Relaxed point defects in Mo3Al2N (P4132)

Each is one defect in a periodic cell, named by the atoms that it adds and removes. Nearby atoms may have rearranged, and its site needn't be the most stable one. Unless it was free, the lattice is the bulk crystal's, which may come from another functional.

One N vacancy (Al16Mo24N7), relaxed in r2SCAN:
47
Lattice="-6.8183 -6.8183 0 0 6.8183 6.8183 -6.8183 0 -6.8183" pbc="T T T"
Al -13.193 -6.375 -6.375
Mo -9.936 -2.638 -4.75
Mo -8.216 -0.307 -4.261
Al -7.292 -2.937 -3.877
Mo -5.885 1.413 -3.773
Mo -9.456 -4.75 -3.118
Al -3.87 -0.439 -2.962
Al -10.695 -0.474 -2.937
Mo -11.568 -3.118 -2.638
N -7.703 0.899 -2.565
Al -8.966 -2.148 -2.148
Mo -6.489 -0.8 -2.026
Mo -7.125 -4.261 -1.398
Mo -7.139 2.557 -1.384
Al -4.653 1.258 -1.266
N -5.919 -2.565 -0.885
Mo -2.033 0.321 -0.904
Mo -8.844 0.329 -0.8
N -5.958 4.215 -0.819
Al -9.755 -3.877 -0.474
Al -9.781 2.949 -0.439
Mo -11.08 -1.398 -0.307
Mo -4.261 -1.384 -0.321
Mo -7.618 -2.026 0.329
Mo -7.723 4.785 0.321
Al -6.333 0.486 0.486
Mo -5.405 -3.773 0.933
N -9.383 -0.885 0.899
N -2.604 -0.819 0.86
Mo -5.508 3.14 0.941
Al -1.231 2.172 1.232
Mo -3.678 0.941 1.31
Al -8.084 2.165 1.258
Mo -10.591 0.933 1.413
Mo -3.014 4.172 1.974
Al -5.561 -1.266 2.165
Al -5.586 5.588 2.172
Mo -8.202 -0.321 2.557
N -4.261 2.557 2.557
Al -7.257 -2.962 2.949
Mo -5.877 1.31 3.14
Mo -2.646 1.974 3.804
N -7.638 0.86 4.215
Mo -4.845 3.804 4.172
Al -2.19 4.628 4.628
Mo -6.497 -0.904 4.785
Al -4.646 1.232 5.588
